Relaxed structures: Mg2CuInS4

Films of Mg2CuInS4 with (100) faces were cut to different thicknesses. Each has the bulk's composition, and bare surfaces. Indices refer to the conventional cell of the ordered crystal (I-42m). On the tetragonal axes of the simpler crystal in which Cu and In aren't told apart, (100) is of the type {110}. The in-plane lattice was held at the bulk's, and all atoms relaxed.

The (100) surface of Mg2CuInS4 (I-42m), 5.6 Å film, relaxed in HSE06:
16
Lattice="5.627 0 0 0 11.1794 0 0 0 18.427" pbc="T T F"
S 0.899 5.011 6.56
S 4.728 6.168 6.56
In 2.814 0 6.928
Cu 2.814 5.59 8.021
Mg 0.264 3.501 8.252
Mg 5.363 7.679 8.252
S 1.232 1.393 8.822
S 4.395 9.787 8.822
S 4.046 4.197 9.605
S 1.581 6.983 9.605
Mg 3.078 2.089 10.175
Mg 2.549 9.09 10.175
Cu 0 0 10.406
In 0 5.59 11.499
S 3.713 0.579 11.867
S 1.914 10.601 11.867

The (100) surface of Mg2CuInS4 (I-42m), 5.6 Å film, relaxed in PBEsol:
16
Lattice="5.5791 0 0 0 11.1148 0 0 0 18.427" pbc="T T F"
S 0.946 5.017 6.547
S 4.634 6.097 6.547
In 2.79 0 7.046
Cu 2.79 5.557 7.974
Mg 0.34 3.509 8.262
Mg 5.239 7.606 8.262
S 1.189 1.362 8.907
S 4.39 9.753 8.907
S 3.978 4.196 9.52
S 1.601 6.919 9.52
Mg 3.13 2.048 10.165
Mg 2.449 9.067 10.165
Cu 0 0 10.453
In 0 5.557 11.381
S 3.735 0.54 11.88
S 1.844 10.575 11.88

The (100) surface of Mg2CuInS4 (I-42m), 5.6 Å film, relaxed in r2SCAN:
16
Lattice="5.6092 0 0 0 11.16 0 0 0 18.427" pbc="T T F"
S 0.935 5.021 6.565
S 4.674 6.139 6.565
In 2.805 0 6.984
Cu 2.805 5.58 7.994
Mg 0.278 3.493 8.238
Mg 5.332 7.667 8.238
S 1.212 1.382 8.859
S 4.397 9.778 8.859
S 4.017 4.198 9.568
S 1.592 6.962 9.568
Mg 3.082 2.087 10.189
Mg 2.527 9.073 10.189
Cu 0 0 10.433
In 0 5.58 11.443
S 3.74 0.559 11.862
S 1.869 10.601 11.862

The (100) surface of Mg2CuInS4 (I-42m), 8.4 Å film, relaxed in HSE06:
24
Lattice="5.627 0 0 0 11.1794 0 0 0 21.2176" pbc="T T F"
S 0.856 4.954 6.478
S 4.771 6.225 6.478
In 2.814 0 7.209
Cu 2.814 5.59 7.807
Mg 0.335 3.253 8.079
Mg 5.292 7.926 8.079
S 1.34 1.33 9.076
S 4.287 9.849 9.076
S 4.084 4.146 9.271
S 1.543 7.033 9.271
Cu 0 0 10.609
Mg 2.814 2.493 10.609
In 0 5.59 10.609
Mg 2.814 8.687 10.609
S 1.543 4.146 11.947
S 4.084 7.033 11.947
S 4.287 1.33 12.142
S 1.34 9.849 12.142
Mg 5.292 3.253 13.138
Mg 0.335 7.926 13.138
Cu 2.814 5.59 13.411
In 2.814 0 14.008
S 4.771 4.954 14.74
S 0.856 6.225 14.74

The (100) surface of Mg2CuInS4 (I-42m), 8.4 Å film, relaxed in PBEsol:
24
Lattice="5.5791 0 0 0 11.1148 0 0 0 21.2176" pbc="T T F"
S 0.901 4.958 6.555
S 4.678 6.156 6.555
In 2.79 0 7.248
Cu 2.79 5.557 7.9
Mg 0.367 3.237 8.132
Mg 5.212 7.878 8.132
S 1.288 1.257 9.113
S 4.291 9.857 9.113
S 4.009 4.109 9.272
S 1.57 7.006 9.272
Cu 0 0 10.609
Mg 2.79 2.42 10.609
In 0 5.557 10.609
Mg 2.79 8.694 10.609
S 1.57 4.109 11.945
S 4.009 7.006 11.945
S 4.291 1.257 12.105
S 1.288 9.857 12.105
Mg 5.212 3.237 13.085
Mg 0.367 7.878 13.085
Cu 2.79 5.557 13.318
In 2.79 0 13.97
S 4.678 4.958 14.663
S 0.901 6.156 14.663

The (100) surface of Mg2CuInS4 (I-42m), 8.4 Å film, relaxed in r2SCAN:
24
Lattice="5.6092 0 0 0 11.16 0 0 0 21.2176" pbc="T T F"
S 0.887 4.957 6.515
S 4.722 6.203 6.515
In 2.805 0 7.238
Cu 2.805 5.58 7.843
Mg 0.334 3.233 8.082
Mg 5.275 7.927 8.082
S 1.313 1.299 9.1
S 4.296 9.861 9.1
S 4.052 4.128 9.264
S 1.558 7.032 9.264
Cu 0 0 10.609
Mg 2.805 2.469 10.609
In 0 5.58 10.609
Mg 2.805 8.691 10.609
S 1.558 4.128 11.953
S 4.052 7.032 11.953
S 4.296 1.299 12.118
S 1.313 9.861 12.118
Mg 5.275 3.233 13.135
Mg 0.334 7.927 13.135
Cu 2.805 5.58 13.374
In 2.805 0 13.979
S 4.722 4.957 14.703
S 0.887 6.203 14.703

The (100) surface of Mg2CuInS4 (I-42m), 11.2 Å film, relaxed in HSE06:
32
Lattice="5.627 0 0 0 11.1794 0 0 0 24.0082" pbc="T T F"
S 0.851 4.947 6.365
S 4.776 6.232 6.365
In 2.814 0 7.259
Cu 2.814 5.59 7.699
Mg 0.294 3.329 8.027
Mg 5.333 7.851 8.027
S 1.342 1.452 9.06
S 4.285 9.727 9.06
S 4.089 4.244 9.257
S 1.538 6.936 9.257
Cu 0 0 10.389
Mg 2.732 2.722 10.61
Mg 2.895 8.457 10.61
In 0 5.59 10.719
S 4.291 1.364 11.881
S 1.336 9.815 11.881
S 1.477 4.226 12.127
S 4.15 6.954 12.127
In 2.814 0 13.289
Mg 5.545 2.867 13.399
Mg 0.082 8.312 13.399
Cu 2.814 5.59 13.619
S 1.275 1.346 14.751
S 4.352 9.833 14.751
S 4.156 4.137 14.948
S 1.471 7.042 14.948
Mg 3.108 2.261 15.981
Mg 2.519 8.919 15.981
Cu 0 0 16.309
In 0 5.59 16.749
S 3.665 0.642 17.644
S 1.962 10.537 17.644

The (100) surface of Mg2CuInS4 (I-42m), 11.2 Å film, relaxed in PBEsol:
32
Lattice="5.5791 0 0 0 11.1148 0 0 0 24.0082" pbc="T T F"
S 0.897 4.95 6.439
S 4.682 6.164 6.439
In 2.79 0 7.357
Cu 2.79 5.557 7.782
Mg 0.329 3.295 8.067
Mg 5.25 7.82 8.067
S 1.289 1.386 9.14
S 4.29 9.729 9.14
S 4.013 4.192 9.237
S 1.566 6.923 9.237
Cu 0 0 10.469
Mg 2.706 2.678 10.639
Mg 2.873 8.437 10.639
In 0 5.557 10.679
S 4.285 1.322 11.88
S 1.294 9.793 11.88
S 1.496 4.235 12.128
S 4.084 6.879 12.128
In 2.79 0 13.329
Mg 5.496 2.88 13.369
Mg 0.083 8.235 13.369
Cu 2.79 5.557 13.539
S 1.224 1.366 14.771
S 4.356 9.749 14.771
S 4.079 4.171 14.868
S 1.5 6.944 14.868
Mg 3.119 2.262 15.942
Mg 2.46 8.853 15.942
Cu 0 0 16.226
In 0 5.557 16.651
S 3.687 0.607 17.569
S 1.893 10.508 17.569

The (100) surface of Mg2CuInS4 (I-42m), 11.2 Å film, relaxed in r2SCAN:
32
Lattice="5.6092 0 0 0 11.16 0 0 0 24.0082" pbc="T T F"
S 0.883 4.951 6.41
S 4.726 6.209 6.41
In 2.805 0 7.312
Cu 2.805 5.58 7.739
Mg 0.294 3.293 8.027
Mg 5.315 7.867 8.027
S 1.314 1.416 9.103
S 4.295 9.744 9.103
S 4.053 4.211 9.241
S 1.556 6.949 9.241
Cu 0 0 10.439
Mg 2.721 2.702 10.622
Mg 2.888 8.458 10.622
In 0 5.58 10.689
S 4.292 1.347 11.883
S 1.318 9.813 11.883
S 1.487 4.233 12.125
S 4.122 6.927 12.125
In 2.805 0 13.319
Mg 5.526 2.878 13.386
Mg 0.083 8.282 13.386
Cu 2.805 5.58 13.569
S 1.248 1.369 14.767
S 4.361 9.791 14.767
S 4.119 4.164 14.905
S 1.49 6.996 14.905
Mg 3.099 2.287 15.981
Mg 2.51 8.873 15.981
Cu 0 0 16.269
In 0 5.58 16.696
S 3.688 0.629 17.598
S 1.921 10.531 17.598

The (100) surface of Mg2CuInS4 (I-42m), 14.0 Å film, relaxed in HSE06:
40
Lattice="5.627 0 0 0 11.1794 0 0 0 26.7988" pbc="T T F"
S 0.854 4.951 6.371
S 4.773 6.229 6.371
In 2.814 0 7.214
Cu 2.814 5.59 7.71
Mg 0.305 3.333 8.036
Mg 5.322 7.846 8.036
S 1.348 1.436 9.034
S 4.279 9.743 9.034
S 4.093 4.242 9.267
S 1.534 6.937 9.267
Cu 0 0 10.377
Mg 2.765 2.671 10.587
Mg 2.862 8.509 10.587
In 0 5.59 10.732
S 4.283 1.307 11.903
S 1.344 9.873 11.903
S 1.466 4.152 12.085
S 4.161 7.027 12.085
In 2.814 0 13.399
Mg 0 2.705 13.399
Cu 2.814 5.59 13.399
Mg 0 8.475 13.399
S 4.161 4.152 14.714
S 1.466 7.027 14.714
S 1.344 1.307 14.896
S 4.283 9.873 14.896
In 0 5.59 16.067
Mg 2.862 2.671 16.212
Mg 2.765 8.509 16.212
Cu 0 0 16.422
S 1.534 4.242 17.532
S 4.093 6.937 17.532
S 4.279 1.436 17.765
S 1.348 9.743 17.765
Mg 5.322 3.333 18.762
Mg 0.305 7.846 18.762
Cu 2.814 5.59 19.089
In 2.814 0 19.585
S 4.773 4.951 20.427
S 0.854 6.229 20.427

The (100) surface of Mg2CuInS4 (I-42m), 14.0 Å film, relaxed in PBEsol:
40
Lattice="5.5791 0 0 0 11.1148 0 0 0 26.7988" pbc="T T F"
S 0.899 4.954 6.448
S 4.68 6.16 6.448
In 2.79 0 7.319
Cu 2.79 5.557 7.8
Mg 0.338 3.31 8.088
Mg 5.241 7.805 8.088
S 1.298 1.379 9.118
S 4.281 9.736 9.118
S 4.022 4.207 9.264
S 1.557 6.908 9.264
Cu 0 0 10.446
Mg 2.736 2.641 10.622
Mg 2.843 8.473 10.622
In 0 5.557 10.728
S 4.282 1.28 11.892
S 1.297 9.835 11.892
S 1.486 4.16 12.117
S 4.093 6.955 12.117
In 2.79 0 13.399
Mg 0 2.706 13.399
Cu 2.79 5.557 13.399
Mg 0 8.409 13.399
S 4.093 4.16 14.682
S 1.486 6.955 14.682
S 1.297 1.28 14.907
S 4.282 9.835 14.907
In 0 5.557 16.071
Mg 2.843 2.641 16.177
Mg 2.736 8.473 16.177
Cu 0 0 16.353
S 1.557 4.207 17.534
S 4.022 6.908 17.534
S 4.281 1.379 17.681
S 1.298 9.736 17.681
Mg 5.241 3.31 18.711
Mg 0.338 7.805 18.711
Cu 2.79 5.557 18.999
In 2.79 0 19.48
S 4.68 4.954 20.351
S 0.899 6.16 20.351

The (100) surface of Mg2CuInS4 (I-42m), 14.0 Å film, relaxed in r2SCAN:
40
Lattice="5.6092 0 0 0 11.16 0 0 0 26.7988" pbc="T T F"
S 0.886 4.954 6.414
S 4.723 6.206 6.414
In 2.805 0 7.27
Cu 2.805 5.58 7.748
Mg 0.304 3.304 8.04
Mg 5.305 7.856 8.04
S 1.322 1.407 9.078
S 4.287 9.753 9.078
S 4.061 4.22 9.258
S 1.548 6.94 9.258
Cu 0 0 10.414
Mg 2.753 2.661 10.602
Mg 2.856 8.499 10.602
In 0 5.58 10.722
S 4.288 1.299 11.894
S 1.321 9.861 11.894
S 1.479 4.16 12.101
S 4.131 7 12.101
In 2.805 0 13.399
Mg 0 2.711 13.399
Cu 2.805 5.58 13.399
Mg 0 8.449 13.399
S 4.131 4.16 14.698
S 1.479 7 14.698
S 1.321 1.299 14.905
S 4.288 9.861 14.905
In 0 5.58 16.077
Mg 2.856 2.661 16.197
Mg 2.753 8.499 16.197
Cu 0 0 16.385
S 1.548 4.22 17.54
S 4.061 6.94 17.54
S 4.287 1.407 17.721
S 1.322 9.753 17.721
Mg 5.305 3.304 18.759
Mg 0.304 7.856 18.759
Cu 2.805 5.58 19.051
In 2.805 0 19.529
S 4.723 4.954 20.385
S 0.886 6.206 20.385
